Relaxed surfaces of CaMnGeO5 (C2/c)

Miller indices refer to the conventional cell with roughly a = 6.5 Å, b = 8.8 Å, c = 6.9 Å, beta = 113.5°. A slab's termination, or an adsorbate's site, needn't be the most stable one. Unless it was free, the lattice is the bulk crystal's, which may come from another functional.

A (100) slab with H added as an adsorbate (8 Ca, 8 Ge, 1 H, 8 Mn and 40 O atoms, net moment 1 μB), relaxed in r2SCAN+U with the first 18 atoms held:
65
Lattice="6.9778 0 0 0 8.7377 0 0 0 26.3252" pbc="T T F"
O 6.47 3.825 6.435
O 2.987 4.913 6.434
O 1.827 1.839 6.88
O 5.315 6.9 6.881
O 3.962 0.521 7.193
Ca 4.096 2.972 7.244
Ca 0.605 5.767 7.246
O 0.473 8.216 7.196
Ge 0.391 2.741 7.409
Ge 3.879 5.998 7.412
Mn 2.176 0.151 7.567
Mn 5.665 8.588 7.566
O 6.136 1.632 8.055
O 2.647 7.105 8.059
O 1.124 3.796 8.643
O 4.619 4.944 8.643
O 1.841 0.54 9.309
O 5.33 8.202 9.309
O 3.888 2.601 9.681
O 0.395 6.132 9.677
Ca 6.089 1.509 10.409
Ge 2.605 1.706 10.446
Mn 0.822 4.371 10.382
Mn 4.302 4.364 10.383
O 2.559 4.969 10.418
Ge 6.087 7.029 10.432
Ca 2.578 7.229 10.431
O 6.051 3.78 10.46
O 1.256 2.618 11.073
O 4.737 6.126 11.061
O 3.323 0.577 11.573
O 6.824 8.121 11.585
O 3.948 3.765 12.223
O 0.505 4.983 12.257
O 6.024 1.715 12.716
O 2.577 6.988 12.785
Mn 3.001 0.026 13.44
Mn 6.479 0.007 13.433
O 1.254 0.609 13.384
Ge 4.724 2.693 13.374
Ca 1.143 2.883 13.428
Ca 4.765 5.849 13.385
Ge 1.222 6.088 13.399
O 4.744 8.138 13.414
O 3.424 1.79 14.139
O 6.921 6.98 14.177
O 5.547 3.811 14.449
O 1.952 4.911 14.558
O 6.18 0.612 15.178
O 2.679 8.204 15.199
O 4.627 5.982 15.737
O 1.079 2.821 15.813
Mn 5.014 4.217 16.318
Mn 1.68 4.551 16.315
Ge 6.848 1.677 16.433
Ge 3.45 7.137 16.386
Ca 3.162 1.397 16.566
Ca 6.689 7.447 16.56
O 3.194 3.833 16.803
O 2.004 6.25 16.945
O 5.399 2.518 17.007
O 6.775 4.976 17.047
O 0.797 0.603 17.406
O 4.36 8.199 17.376
H 6.832 4.746 17.984

A (100) slab with H added as an adsorbate (8 Ca, 8 Ge, 1 H, 8 Mn and 40 O atoms, net moment 1 μB), relaxed in r2SCAN+U with the first 18 atoms held:
65
Lattice="6.9778 0 0 0 8.7377 0 0 0 26.3252" pbc="T T F"
O 6.47 3.825 6.435
O 2.987 4.913 6.434
O 1.827 1.839 6.88
O 5.315 6.9 6.881
O 3.962 0.521 7.193
Ca 4.096 2.972 7.244
Ca 0.605 5.767 7.246
O 0.473 8.216 7.196
Ge 0.391 2.741 7.409
Ge 3.879 5.998 7.412
Mn 2.176 0.151 7.567
Mn 5.665 8.588 7.566
O 6.136 1.632 8.055
O 2.647 7.105 8.059
O 1.124 3.796 8.643
O 4.619 4.944 8.643
O 1.841 0.54 9.309
O 5.33 8.202 9.309
O 3.879 2.608 9.686
O 0.392 6.142 9.674
Ca 6.061 1.51 10.428
Ge 2.588 1.714 10.437
O 6.041 3.77 10.415
Mn 0.803 4.378 10.382
Mn 4.304 4.372 10.384
Ge 6.087 7.033 10.444
Ca 2.596 7.235 10.411
O 2.555 4.962 10.455
O 1.241 2.619 11.071
O 4.735 6.127 11.069
O 3.315 0.611 11.585
O 6.797 8.157 11.583
O 0.429 4.992 12.21
O 3.998 3.777 12.268
O 2.526 7.02 12.724
O 6.043 1.751 12.778
Mn 2.976 -0.001 13.436
O 1.237 0.598 13.416
Ge 4.695 2.656 13.407
Ca 1.238 2.885 13.401
Ca 4.647 5.858 13.418
Ge 1.209 6.059 13.362
O 4.726 8.131 13.394
Mn 6.47 8.72 13.445
O 3.406 1.761 14.164
O 6.895 6.953 14.15
O 1.989 4.92 14.436
O 5.434 3.788 14.601
O 6.145 0.556 15.197
O 2.685 8.137 15.184
O 1.094 2.76 15.767
O 4.587 5.909 15.808
Mn 4.95 4.12 16.33
Mn 1.591 4.509 16.312
Ge 6.885 1.615 16.413
Ge 3.379 7.067 16.421
Ca 3.184 1.31 16.58
Ca 6.659 7.387 16.569
O 3.322 3.741 16.799
O 5.449 2.462 17.027
O 6.677 4.867 17.046
O 1.929 6.218 16.975
O 0.824 0.545 17.394
O 4.312 8.128 17.398
H 6.708 4.517 17.947

A (100) slab with H added as an adsorbate (8 Ca, 8 Ge, 1 H, 8 Mn and 40 O atoms, net moment 1 μB), relaxed in r2SCAN+U with the first 18 atoms held:
65
Lattice="6.9778 0 0 0 8.7377 0 0 0 26.3252" pbc="T T F"
O 6.47 3.825 6.435
O 2.987 4.913 6.434
O 1.827 1.839 6.88
O 5.315 6.9 6.881
O 3.962 0.521 7.193
Ca 4.096 2.972 7.244
Ca 0.605 5.767 7.246
O 0.473 8.216 7.196
Ge 0.391 2.741 7.409
Ge 3.879 5.998 7.412
Mn 2.176 0.151 7.567
Mn 5.665 8.588 7.566
O 6.136 1.632 8.055
O 2.647 7.105 8.059
O 1.124 3.796 8.643
O 4.619 4.944 8.643
O 1.841 0.54 9.309
O 5.33 8.202 9.309
O 3.89 2.604 9.68
O 0.388 6.141 9.675
Ca 6.086 1.514 10.408
Ge 2.584 1.731 10.417
O 6.046 3.776 10.42
Mn 0.806 4.386 10.387
Mn 4.312 4.374 10.386
O 2.559 4.961 10.45
Ca 2.581 7.222 10.4
Ge 6.089 7.035 10.457
O 1.248 2.624 11.075
O 4.736 6.127 11.082
O 3.305 0.609 11.568
O 6.824 8.168 11.568
O 3.987 3.758 12.246
O 0.447 5.001 12.211
O 6.064 1.745 12.725
O 2.498 7.072 12.704
Mn 2.995 0.041 13.355
Ge 4.752 2.675 13.385
Ca 1.31 2.945 13.413
Ge 1.221 6.058 13.383
O 4.72 8.122 13.36
Mn 6.472 8.728 13.427
O 1.255 0.618 13.488
Ca 4.53 5.838 13.459
O 3.459 1.754 14.118
O 6.927 6.998 14.159
O 2.112 4.98 14.415
O 5.5 3.817 14.534
O 6.079 0.617 15.134
O 2.75 8.124 15.245
H 1.895 8.453 15.648
O 1.268 2.71 15.746
O 4.661 5.972 15.829
Ge 0.049 1.573 16.298
Mn 5.204 4.169 16.31
Mn 1.696 4.453 16.422
Ca 3.512 1.448 16.562
Ge 3.465 7.013 16.606
Ca 6.634 7.206 16.587
O 6.836 4.886 16.686
O 3.48 3.779 16.756
O 1.02 0.341 17.037
O 5.655 2.466 16.988
O 2.017 6.213 17.114
O 4.415 8.164 17.437

A (100) slab with H added as an adsorbate (8 Ca, 8 Ge, 1 H, 8 Mn and 40 O atoms, net moment 1 μB), relaxed in r2SCAN+U with the first 18 atoms held:
65
Lattice="6.9778 0 0 0 8.7377 0 0 0 26.3252" pbc="T T F"
O 6.47 3.825 6.435
O 2.987 4.913 6.434
O 1.827 1.839 6.88
O 5.315 6.9 6.881
O 3.962 0.521 7.193
Ca 4.096 2.972 7.244
Ca 0.605 5.767 7.246
O 0.473 8.216 7.196
Ge 0.391 2.741 7.409
Ge 3.879 5.998 7.412
Mn 2.176 0.151 7.567
Mn 5.665 8.588 7.566
O 6.136 1.632 8.055
O 2.647 7.105 8.059
O 1.124 3.796 8.643
O 4.619 4.944 8.643
O 1.841 0.54 9.309
O 5.33 8.202 9.309
O 3.892 2.601 9.68
O 0.393 6.136 9.688
Ca 6.083 1.515 10.404
Ge 2.607 1.704 10.436
Mn 0.82 4.372 10.381
Mn 4.303 4.366 10.389
O 2.56 4.966 10.419
Ge 6.081 7.029 10.441
Ca 2.585 7.226 10.423
O 6.051 3.782 10.453
O 1.256 2.613 11.057
O 4.742 6.121 11.086
O 3.312 0.569 11.562
O 6.822 8.14 11.577
O 3.945 3.763 12.228
O 0.51 4.958 12.259
O 6.027 1.717 12.713
O 2.559 6.988 12.759
Mn 2.996 0.012 13.426
Mn 6.471 0 13.406
O 1.24 0.608 13.409
Ge 4.733 2.695 13.383
Ca 1.21 2.891 13.382
Ca 4.715 5.836 13.442
Ge 1.223 6.074 13.395
O 4.739 8.129 13.387
O 3.42 1.766 14.1
O 6.913 6.98 14.144
O 5.503 3.773 14.507
O 2.01 4.94 14.545
O 6.121 0.608 15.184
O 2.686 8.18 15.183
O 1.176 2.758 15.755
O 4.704 6.106 15.843
Ge 0.031 1.571 16.334
Mn 1.678 4.557 16.297
Mn 5.131 4.352 16.42
Ca 3.179 1.431 16.479
Ge 3.449 7.196 16.455
Ca 6.795 7.291 16.532
O 3.335 3.839 16.698
O 6.906 4.932 16.732
O 2.045 6.24 16.981
O 5.597 2.469 17.159
O 0.889 0.528 17.373
O 4.252 8.33 17.452
H 5.68 2.379 18.116

A (100) slab with H added as an adsorbate (8 Ca, 8 Ge, 1 H, 8 Mn and 40 O atoms, net moment 1 μB), relaxed in r2SCAN+U with the first 18 atoms held:
65
Lattice="6.9778 0 0 0 8.7377 0 0 0 26.3252" pbc="T T F"
O 6.47 3.825 6.435
O 2.987 4.913 6.434
O 1.827 1.839 6.88
O 5.315 6.9 6.881
O 3.962 0.521 7.193
Ca 4.096 2.972 7.244
Ca 0.605 5.767 7.246
O 0.473 8.216 7.196
Ge 0.391 2.741 7.409
Ge 3.879 5.998 7.412
Mn 2.176 0.151 7.567
Mn 5.665 8.588 7.566
O 6.136 1.632 8.055
O 2.647 7.105 8.059
O 1.124 3.796 8.643
O 4.619 4.944 8.643
O 1.841 0.54 9.309
O 5.33 8.202 9.309
O 3.886 2.6 9.684
O 0.392 6.135 9.686
Ca 6.08 1.512 10.405
Ge 2.604 1.7 10.448
Mn 0.821 4.367 10.382
Mn 4.299 4.366 10.384
O 2.557 4.969 10.413
Ge 6.076 7.024 10.433
Ca 2.58 7.225 10.432
O 6.048 3.778 10.456
O 1.258 2.614 11.075
O 4.733 6.125 11.078
O 3.327 0.563 11.566
O 6.8 8.137 11.579
O 3.943 3.779 12.214
O 0.508 4.962 12.246
O 6.022 1.707 12.722
O 2.57 6.985 12.8
Mn 2.991 0.029 13.44
O 1.246 0.607 13.353
Ge 4.731 2.716 13.361
Ca 1.143 2.878 13.426
Ca 4.742 5.839 13.427
Ge 1.227 6.054 13.399
O 4.738 8.144 13.446
Mn 6.48 8.73 13.407
O 3.424 1.794 14.095
O 6.908 6.969 14.126
O 5.544 3.784 14.465
O 1.939 4.891 14.556
O 6.242 0.549 15.228
O 2.648 8.276 15.221
O 4.632 6.094 15.799
O 1.186 2.689 15.882
Mn 1.62 4.572 16.327
Ge 6.787 1.743 16.374
Mn 5.075 4.328 16.436
Ge 3.399 7.204 16.427
Ca 3.351 1.53 16.461
Ca 6.647 7.261 16.474
O 3.259 3.896 16.741
O 6.854 4.936 16.733
O 1.961 6.295 16.941
O 5.426 2.546 17.081
O 4.25 8.296 17.44
O 0.529 0.59 17.596
H 0.223 0.788 18.488

A (100) slab with H added as an adsorbate (8 Ca, 8 Ge, 1 H, 8 Mn and 40 O atoms, net moment 1 μB), relaxed in r2SCAN+U with the first 18 atoms held:
65
Lattice="6.9778 0 0 0 8.7377 0 0 0 26.3252" pbc="T T F"
O 6.47 3.825 6.435
O 2.987 4.913 6.434
O 1.827 1.839 6.88
O 5.315 6.9 6.881
O 3.962 0.521 7.193
Ca 4.096 2.972 7.244
Ca 0.605 5.767 7.246
O 0.473 8.216 7.196
Ge 0.391 2.741 7.409
Ge 3.879 5.998 7.412
Mn 2.176 0.151 7.567
Mn 5.665 8.588 7.566
O 6.136 1.632 8.055
O 2.647 7.105 8.059
O 1.124 3.796 8.643
O 4.619 4.944 8.643
O 1.841 0.54 9.309
O 5.33 8.202 9.309
O 3.88 2.606 9.685
O 0.396 6.142 9.681
Ca 6.065 1.516 10.425
Ge 2.595 1.706 10.443
O 6.043 3.77 10.42
Mn 0.81 4.373 10.386
Mn 4.305 4.369 10.377
O 2.559 4.963 10.445
Ge 6.085 7.031 10.439
Ca 2.59 7.229 10.418
O 1.252 2.616 11.082
O 4.736 6.128 11.068
O 3.337 0.598 11.58
O 6.784 8.174 11.571
O 3.987 3.781 12.245
O 0.45 4.975 12.202
O 2.537 7.019 12.746
O 6.059 1.748 12.792
Mn 2.979 0.002 13.441
O 1.249 0.604 13.374
Ge 4.712 2.682 13.38
Ca 1.247 2.893 13.43
Ca 4.642 5.863 13.411
Ge 1.241 6.01 13.381
O 4.736 8.144 13.436
Mn 6.494 8.702 13.418
O 3.428 1.775 14.136
O 6.903 6.943 14.09
O 2.002 4.882 14.457
O 5.472 3.807 14.551
O 6.26 0.471 15.24
O 2.648 8.208 15.222
O 4.588 6 15.783
O 1.234 2.595 15.921
Mn 5.072 4.228 16.294
Ge 6.84 1.642 16.382
Ge 3.347 7.108 16.446
Ca 3.387 1.437 16.478
Mn 1.606 4.473 16.457
Ca 6.609 7.174 16.467
O 6.734 4.867 16.707
O 3.375 3.841 16.783
O 5.453 2.496 16.983
O 1.92 6.263 17.034
O 4.282 8.193 17.407
O 0.492 0.506 17.649
H 0.117 0.692 18.517

A (100) slab (8 Ca, 8 Ge, 8 Mn and 40 O atoms), relaxed in r2SCAN+U with the first 18 atoms held:
64
Lattice="6.9778 0 0 0 8.7377 0 0 0 26.3252" pbc="T T F"
O 6.47 3.825 6.435
O 2.987 4.913 6.434
O 1.827 1.839 6.88
O 5.315 6.9 6.881
O 3.962 0.521 7.193
Ca 4.096 2.972 7.244
Ca 0.605 5.767 7.246
O 0.473 8.216 7.196
Ge 0.391 2.741 7.409
Ge 3.879 5.998 7.412
Mn 2.176 0.151 7.567
Mn 5.665 8.588 7.566
O 6.136 1.632 8.055
O 2.647 7.105 8.059
O 1.124 3.796 8.643
O 4.619 4.944 8.643
O 1.841 0.54 9.309
O 5.33 8.202 9.309
O 3.888 2.607 9.685
O 0.397 6.133 9.684
Ca 6.074 1.511 10.422
Ge 2.603 1.704 10.438
O 6.05 3.779 10.444
Mn 0.818 4.37 10.383
Mn 4.307 4.371 10.383
O 2.561 4.963 10.435
Ge 6.091 7.036 10.437
Ca 2.587 7.23 10.423
O 1.255 2.614 11.066
O 4.742 6.127 11.066
O 3.331 0.589 11.571
O 6.814 8.15 11.573
O 3.972 3.782 12.256
O 0.488 4.959 12.254
O 6.048 1.758 12.761
O 2.559 6.984 12.762
Mn 2.995 0.001 13.444
Mn 6.484 0.003 13.443
O 1.253 0.594 13.383
Ge 4.7 2.669 13.389
Ca 1.228 2.861 13.406
Ca 4.711 5.88 13.407
Ge 1.21 6.074 13.389
O 4.741 8.148 13.393
O 3.415 1.765 14.141
O 6.904 6.977 14.141
O 5.46 3.833 14.519
O 1.973 4.91 14.517
O 6.18 0.579 15.183
O 2.683 8.165 15.185
O 1.167 2.74 15.775
O 4.655 6.007 15.773
Mn 5.129 4.224 16.263
Mn 1.64 4.523 16.261
Ge 6.912 1.632 16.42
Ge 3.422 7.114 16.419
Ca 3.212 1.405 16.577
O 3.341 3.851 16.631
O 6.831 4.898 16.626
Ca 6.698 7.344 16.578
O 5.477 2.536 16.949
O 1.989 6.209 16.95
O 0.828 0.545 17.394
O 4.318 8.201 17.392
